Relaxed structures from a DFT study of gaseous SBr2; name: sulfur dibromide

They can include metastable forms and fragments. An ion may have rearranged or come apart. Learned potentials proposed many of the starting structures.

The neutral form of SBr2 (2 Br and 1 S atoms, singlet), relaxed in ωB97X-D3(BJ):
3
pbc="F F F"
S 0.81 -0.352 0.161
Br -0.772 -1.132 -1.093
Br -0.038 1.484 0.932

The cation of SBr2 (2 Br and 1 S atoms, charge +1, doublet), relaxed in ωB97X-D3(BJ):
3
pbc="F F F"
S 0.741 -0.333 0.154
Br -0.743 -1.127 -1.08
Br 0.003 1.46 0.925

The anion of SBr2 (2 Br and 1 S atoms, charge -1, doublet), relaxed in ωB97X-D3(BJ):
3
pbc="F F F"
S 0.39 -0.206 0.189
Br -0.502 -1.743 -1.418
Br 0.112 1.949 1.229
